Relaxed structures: P4bm Ba2TiSi2O8(100) on Fd-3m Si(111)

2 cells of Ba2TiSi2O8(100) on 7 of Si(111), with [01-1] along [2-31]; the film is strained by +3.1% and −1.5% in the plane and −0.9% along its normal. The learned potential PET-MAD placed the film on the substrate, for up to three pairs of terminations. DFT then relaxed up to 6 Å on each side of the interface, with the rest of the substrate held and the rest of the film rigid, and the same atoms of each slab alone.

The interface (20 Ba, 7 H, 80 O, 132 Si and 10 Ti atoms), relaxed in r2SCAN+rVV10:
249
Lattice="-1.9202 9.9774 0 -7.6806 -6.6516 0 0 0 61.44" pbc="T T F"
H -5.749 -3.32 6.978
H -7.669 0.006 6.978
H -3.829 0.006 6.978
H -9.589 3.332 6.978
H -5.749 3.332 6.978
H -1.909 3.332 6.978
H -3.829 6.657 6.978
Si -5.752 -3.322 8.472
Si -7.672 0.004 8.472
Si -3.832 0.004 8.472
Si -9.592 3.33 8.472
Si -5.752 3.33 8.472
Si -1.911 3.33 8.472
Si -3.832 6.655 8.472
Si -7.673 -2.215 9.228
Si -3.833 -2.215 9.228
Si -5.753 1.111 9.228
Si -1.913 1.111 9.228
Si -7.673 4.437 9.228
Si -3.833 4.437 9.228
Si -1.912 7.763 9.228
Si -7.671 -2.214 11.577
Si -3.831 -2.214 11.577
Si -5.751 1.112 11.577
Si -1.911 1.112 11.577
Si -7.671 4.438 11.577
Si -3.831 4.438 11.577
Si -1.911 7.764 11.577
Si -7.671 -4.431 12.356
Si -5.751 -1.106 12.356
Si -1.911 -1.106 12.356
Si -7.671 2.22 12.356
Si -3.831 2.22 12.356
Si -5.751 5.546 12.356
Si -1.91 5.546 12.356
Si -7.681 -4.434 14.703
Si -5.76 -1.109 14.703
Si -1.92 -1.109 14.703
Si -7.681 2.217 14.703
Si -3.84 2.217 14.703
Si -5.76 5.543 14.703
Si -1.92 5.543 14.703
Si -5.76 -3.326 15.487
Si -7.681 0 15.487
Si -3.84 0 15.487
Si 0 0 15.487
Si -5.76 3.326 15.487
Si -1.92 3.326 15.487
Si -3.84 6.652 15.487
Si -5.76 -3.326 17.839
Si -7.681 0 17.839
Si -3.84 0 17.839
Si 0 0 17.839
Si -5.76 3.326 17.839
Si -1.92 3.326 17.839
Si -3.84 6.652 17.839
Si -7.681 -2.217 18.623
Si -3.84 -2.217 18.623
Si -5.76 1.109 18.623
Si -1.92 1.109 18.623
Si -7.681 4.434 18.623
Si -3.84 4.434 18.623
Si -1.92 7.76 18.623
Si -7.681 -2.217 20.974
Si -3.84 -2.217 20.974
Si -5.76 1.109 20.974
Si -1.92 1.109 20.974
Si -7.681 4.434 20.974
Si -3.84 4.434 20.974
Si -1.92 7.76 20.974
Si -7.681 -4.434 21.758
Si -5.76 -1.109 21.758
Si -1.92 -1.109 21.758
Si -7.681 2.217 21.758
Si -3.84 2.217 21.758
Si -5.76 5.543 21.758
Si -1.92 5.543 21.758
Si -7.681 -4.434 24.11
Si -5.76 -1.109 24.11
Si -1.92 -1.109 24.11
Si -7.681 2.217 24.11
Si -3.84 2.217 24.11
Si -5.76 5.543 24.11
Si -1.92 5.543 24.11
Si -5.76 -3.326 24.894
Si -7.681 0 24.894
Si -3.84 0 24.894
Si 0 0 24.894
Si -5.76 3.326 24.894
Si -1.92 3.326 24.894
Si -3.84 6.652 24.894
Si -5.728 -3.353 27.246
Si -5.756 3.301 27.24
Si -1.957 3.33 27.249
Si -7.693 0.043 27.251
Si -3.871 0.02 27.255
Si -3.815 6.656 27.261
Si -1.925 9.935 27.257
Si -7.664 -2.211 27.875
Si -3.819 -2.195 28.006
Si -1.911 1.104 28
Si -7.683 4.39 28.021
Si -5.783 1.106 28.119
Si -3.883 4.444 28.059
Si -1.919 7.742 28.161
Si -7.661 -2.18 30.216
Si -3.704 -2.085 30.365
Si -1.981 1.006 30.358
Si -7.657 4.309 30.391
Si -3.915 4.388 30.426
Si -7.688 -4.458 30.49
Si -5.78 1.254 30.538
Si -1.938 7.786 30.579
Si -5.733 -1.043 30.765
Si -1.921 5.442 31.074
Si -5.862 5.68 31.081
Si -3.746 2.179 31.327
Si -1.895 -1.06 31.521
Si -7.734 2.203 31.566
O -1.682 4.843 32.613
O -6.134 5.838 32.736
Ba -0.525 1.608 33.711
Ba -5.274 3.463 33.828
Si -4.906 -3.273 33.949
O -6.474 -3.072 33.868
Si -2.131 5.23 34.109
O -3.663 5.533 34.302
O -4.079 -1.934 34.37
O -8.771 -0.286 34.633
O -1.788 3.823 35.021
Ti -3.761 -0.268 35.196
Ti -8.537 1.516 35.213
O -6.551 5.604 35.207
O -5.272 0.438 35.406
O -2.349 8.908 35.369
O -2.562 1.343 35.538
O -7.353 3.09 35.572
Si -2.671 2.897 36.109
O -7.083 -4.838 36.189
O -4.183 3.386 36.214
Si -7.499 4.63 36.159
Ba -7.153 -1.98 36.356
Ba -4.314 6.143 36.705
O -3.359 -1.041 36.867
O -8.125 0.736 36.908
O -1.901 3.052 37.538
O -6.721 4.694 37.589
Ba -0.934 0.409 37.828
Ba -5.757 2.042 37.835
Si -4.163 -1.276 38.277
O -5.655 -0.742 38.279
Si -8.949 0.396 38.279
O -2.762 7.587 38.307
O -4.009 -2.843 38.672
O -1.129 5.471 38.672
O -6.676 -3.825 39.331
O -3.204 -0.409 39.33
O -8.004 1.254 39.33
Ti -2.207 3.899 39.331
O -3.795 4.49 39.331
Ti -7.007 5.562 39.331
O -2.328 2.002 39.991
O -7.128 3.665 39.991
Si -3.4 0.849 40.408
O -4.908 1.36 40.392
Si -8.2 2.512 40.408
O -2.028 9.674 40.392
Ba -6.718 -0.762 40.823
Ba -3.838 7.553 40.823
O -1.453 4.343 41.08
O -6.254 6.006 41.08
O -2.895 0.187 41.809
O -7.696 1.85 41.809
Ba -0.478 1.734 42.065
Ba -5.279 3.397 42.065
Si -4.84 -3.308 42.479
O -6.347 -2.797 42.497
Si -1.96 5.006 42.479
O -3.467 5.518 42.497
O -3.768 -2.156 42.899
O -8.568 -0.493 42.899
Ti -3.647 -0.259 43.557
O -5.237 0.328 43.558
Ti -8.447 1.404 43.557
O -1.764 3.75 43.558
O -6.565 5.413 43.558
O -2.357 8.643 43.558
O -2.568 1.313 44.217
O -7.369 2.976 44.217
O -7.068 -4.875 44.624
Si -2.696 2.882 44.637
O -4.188 3.439 44.624
Si -7.497 4.545 44.637
Ba -7.188 -2.104 45.059
Ba -4.308 6.21 45.059
O -3.332 -1.075 45.305
O -8.133 0.588 45.305
O -1.893 3.082 46.04
O -6.693 4.745 46.04
Ba -0.949 0.388 46.284
Ba -5.749 2.051 46.284
Si -4.137 -1.275 46.707
O -5.628 -0.717 46.72
Si -8.937 0.388 46.707
O -2.748 7.597 46.72
O -4.009 -2.843 47.128
O -1.129 5.471 47.128
O -6.676 -3.825 47.787
O -3.204 -0.409 47.785
O -8.004 1.254 47.785
Ti -2.207 3.899 47.787
O -3.795 4.49 47.787
Ti -7.007 5.562 47.787
O -2.328 2.002 48.446
O -7.128 3.665 48.446
Si -3.421 0.856 48.815
O -4.921 1.351 48.773
Si -8.221 2.519 48.815
O -2.04 9.665 48.773
Ba -6.739 -0.87 49.329
Ba -3.859 7.445 49.329
O -1.509 4.505 49.572
O -6.309 6.168 49.572
O -2.943 0.144 50.214
O -7.743 1.807 50.214
Ba -0.475 1.634 50.515
Ba -5.276 3.296 50.515
Si -4.932 -3.412 51.072
O -6.431 -2.865 51.075
Si -2.052 4.903 51.072
O -3.551 5.45 51.075
O -5.362 0.206 51.591
O -2.482 8.521 51.591
O -3.89 -2.286 51.76
O -8.691 -0.623 51.76
Ti -3.777 -0.266 51.836
Ti -8.577 1.397 51.836
O -1.98 3.433 51.873
O -6.78 5.096 51.873
O -2.887 1.064 52.84
O -7.688 2.726 52.84
O -7.297 -5.093 52.921
O -4.417 3.221 52.921
Si -2.925 2.693 53.153
Si -7.726 4.356 53.153
Ba -7.514 -2.807 53.703
Ba -4.634 5.508 53.703
O -2.182 3.31 54.42
O -6.983 4.973 54.42

The strained slab of P4bm Ba2TiSi2O8(100) alone (20 Ba, 80 O, 20 Si and 10 Ti atoms), relaxed in r2SCAN+rVV10:
130
Lattice="-1.9202 9.9774 0 -7.6806 -6.6516 0 0 0 35.84" pbc="T T F"
O -4.737 -3.979 7.078
O -1.827 4.341 7.067
Ba -8.027 -4.196 7.799
Ba -5.167 4.109 7.812
Si -4.936 -3.028 8.341
Si -2.052 5.283 8.331
O -6.434 -2.522 8.58
O -3.894 -1.766 8.63
O -8.701 -0.1 8.629
O -3.556 5.779 8.561
Ti -3.745 -0.18 9.636
Ti -8.547 1.482 9.637
O -1.759 4.123 9.612
O -6.559 5.788 9.62
O -2.591 1.486 9.714
O -7.391 3.15 9.712
O -5.278 0.435 9.895
O -2.4 8.745 9.9
O -7.123 -4.813 10.398
Si -2.723 3.008 10.405
O -4.241 3.504 10.398
Si -7.525 4.67 10.407
Ba -7.151 -2.091 11.002
Ba -4.263 6.237 10.986
O -3.35 -1.018 11.258
O -8.149 0.644 11.258
O -2.05 2.985 11.904
O -6.854 4.644 11.907
Ba -0.924 0.445 12.149
Ba -5.723 2.108 12.15
Si -4.169 -1.281 12.658
O -5.652 -0.731 12.693
Si -8.969 0.382 12.658
O -2.771 7.584 12.693
O -4.022 -2.857 13.032
O -1.142 5.458 13.032
O -6.689 -3.838 13.691
O -3.217 -0.422 13.69
O -8.018 1.241 13.69
Ti -2.22 3.886 13.691
O -3.809 4.476 13.691
Ti -7.021 5.549 13.691
O -2.341 1.989 14.351
O -7.142 3.652 14.351
Si -3.413 0.836 14.768
O -4.921 1.346 14.752
Si -8.214 2.498 14.768
O -2.041 9.661 14.752
Ba -6.732 -0.775 15.184
Ba -3.852 7.54 15.184
O -1.467 4.329 15.441
O -6.267 5.992 15.441
O -2.909 0.174 16.169
O -7.709 1.836 16.169
Ba -0.492 1.72 16.425
Ba -5.292 3.383 16.425
Si -4.853 -3.322 16.84
Si -1.973 4.993 16.84
O -6.361 -2.81 16.857
O -3.48 5.504 16.857
O -3.781 -2.169 17.26
O -8.581 -0.506 17.26
Ti -3.66 -0.272 17.917
O -5.25 0.315 17.918
Ti -8.461 1.391 17.917
O -1.778 3.736 17.919
O -6.578 5.399 17.919
O -2.37 8.629 17.918
O -2.582 1.3 18.577
O -7.382 2.963 18.577
O -7.081 -4.889 18.984
Si -2.71 2.869 18.997
O -4.201 3.426 18.984
Si -7.51 4.532 18.997
Ba -7.201 -2.118 19.419
Ba -4.321 6.197 19.419
O -3.345 -1.088 19.665
O -8.146 0.575 19.665
O -1.906 3.069 20.4
O -6.706 4.732 20.4
Ba -0.962 0.375 20.645
Ba -5.762 2.038 20.645
Si -4.15 -1.288 21.068
O -5.641 -0.73 21.081
Si -8.95 0.374 21.068
O -2.761 7.584 21.081
O -4.022 -2.857 21.488
O -1.142 5.458 21.488
O -6.689 -3.838 22.147
O -3.217 -0.422 22.146
O -8.018 1.241 22.146
Ti -2.22 3.886 22.147
O -3.809 4.476 22.147
Ti -7.021 5.549 22.147
O -2.341 1.989 22.807
O -7.142 3.652 22.807
O -4.934 1.337 23.133
O -2.054 9.652 23.133
Si -3.434 0.842 23.175
Si -8.235 2.505 23.175
Ba -6.753 -0.883 23.689
Ba -3.872 7.431 23.689
O -1.522 4.492 23.932
O -6.323 6.154 23.932
O -2.956 0.131 24.575
O -7.756 1.794 24.575
Ba -0.488 1.62 24.876
Ba -5.289 3.283 24.876
Si -4.945 -3.425 25.433
O -6.444 -2.878 25.435
Si -2.065 4.89 25.433
O -3.564 5.436 25.435
O -5.376 0.193 25.952
O -2.495 8.508 25.952
O -3.904 -2.299 26.12
O -8.704 -0.636 26.12
Ti -3.79 -0.28 26.196
Ti -8.591 1.383 26.196
O -1.993 3.42 26.233
O -6.794 5.083 26.233
O -2.901 1.05 27.2
O -7.701 2.713 27.2
O -7.31 -5.107 27.282
O -4.43 3.208 27.282
Si -2.938 2.679 27.513
Si -7.739 4.342 27.513
Ba -7.528 -2.82 28.063
Ba -4.647 5.495 28.063
O -2.196 3.297 28.78
O -6.996 4.96 28.78
